Relaxed structures: Ag2IrF6

In Ag2IrF6, one Ag atom in 6 was replaced by Co, Hg or Pb. All runs used one cell of 27 atoms, in which the atoms and the lattice relaxed.

Ag2IrF6 (P-31m), spin-polarized, relaxed in r2SCAN:
{"group": "P-31m", "cell": {"a": 5.572, "c": 4.92}, "sites": [["Ag", "2c", "1/3", "2/3", 0], ["F", "6k", 0, 0.2893, 0.2752], ["Ir", "1b", 0, 0, 0.5]]}

Ag2IrF6 (P-31m), spin-polarized, relaxed in PBEsol:
{"group": "P-31m", "cell": {"a": 5.456, "c": 5.086}, "sites": [["Ag", "2c", "1/3", "2/3", 0], ["F", "6k", 0, 0.2913, 0.2772], ["Ir", "1b", 0, 0, 0.5]]}

Co substituting for Ag in Ag2IrF6 (P-31m), 1 in 6, spin-polarized, relaxed in r2SCAN:
{"group": "R32", "cell": {"a": 9.598, "c": 13.618}, "sites": [["Ag", "6c", 0, 0, 0.1095], ["Ag", "9e", 0, 0.3646, 0.5], ["Co", "3b", 0, 0, 0.5], ["F", "18f", 0.05, 0.8454, 0.7595], ["F", "18f", 0.0571, 0.5515, 0.734], ["F", "18f", 0.0947, 0.2052, 0.4129], ["Ir", "9d", 0, 0.6319, 0]]}

Co substituting for Ag in Ag2IrF6 (P-31m), 1 in 6, spin-polarized, relaxed in PBEsol:
{"group": "R32", "cell": {"a": 9.505, "c": 13.735}, "sites": [["Ag", "6c", 0, 0, 0.1066], ["Ag", "9e", 0, 0.3664, 0.5], ["Co", "3b", 0, 0, 0.5], ["F", "18f", 0.051, 0.8477, 0.7584], ["F", "18f", 0.0559, 0.5526, 0.7352], ["F", "18f", 0.0942, 0.2049, 0.4138], ["Ir", "9d", 0, 0.6301, 0]]}

Hg substituting for Ag in Ag2IrF6 (P-31m), 1 in 6, spin-polarized, relaxed in r2SCAN:
{"group": "R32", "cell": {"a": 9.632, "c": 14.582}, "sites": [["Ag", "6c", 0, 0, 0.1375], ["Ag", "9e", 0, 0.364, 0.5], ["F", "18f", 0.067, 0.8552, 0.7461], ["F", "18f", 0.0713, 0.5662, 0.7407], ["F", "18f", 0.1019, 0.5454, 0.0761], ["Hg", "3b", 0, 0, 0.5], ["Ir", "9d", 0, 0.642, 0]]}

Hg substituting for Ag in Ag2IrF6 (P-31m), 1 in 6, spin-polarized, relaxed in PBEsol (doubtful: it relaxed to a cell whose proportions differ from the given one's by over 8%):
{"group": "R32", "cell": {"a": 9.417, "c": 15.417}, "sites": [["Ag", "6c", 0, 0, 0.1782], ["Ag", "9e", 0, 0.3142, 0.5], ["F", "18f", 0.08, 0.5563, 0.4105], ["F", "18f", 0.081, 0.8487, 0.4029], ["F", "18f", 0.1059, 0.8786, 0.0744], ["Hg", "3b", 0, 0, 0.5], ["Ir", "9d", 0, 0.684, 0]]}

Pb substituting for Ag in Ag2IrF6 (P-31m), 1 in 6, spin-polarized, relaxed in r2SCAN:
{"group": "R32", "cell": {"a": 9.624, "c": 14.918}, "sites": [["Ag", "6c", 0, 0, 0.1488], ["Ag", "9e", 0, 0.378, 0.5], ["F", "18f", 0.0765, 0.8703, 0.7312], ["F", "18f", 0.0805, 0.5845, 0.7468], ["F", "18f", 0.0821, 0.5348, 0.0809], ["Ir", "9d", 0, 0.6423, 0], ["Pb", "3b", 0, 0, 0.5]]}

Pb substituting for Ag in Ag2IrF6 (P-31m), 1 in 6, spin-polarized, relaxed in PBEsol:
{"group": "R32", "cell": {"a": 9.476, "c": 15.222}, "sites": [["Ag", "6c", 0, 0, 0.1514], ["Ag", "9e", 0, 0.3828, 0.5], ["F", "18f", 0.0796, 0.8277, 0.0807], ["F", "18f", 0.0798, 0.5341, 0.0816], ["F", "18f", 0.0806, 0.8744, 0.7292], ["Ir", "9d", 0, 0.6427, 0], ["Pb", "3b", 0, 0, 0.5]]}
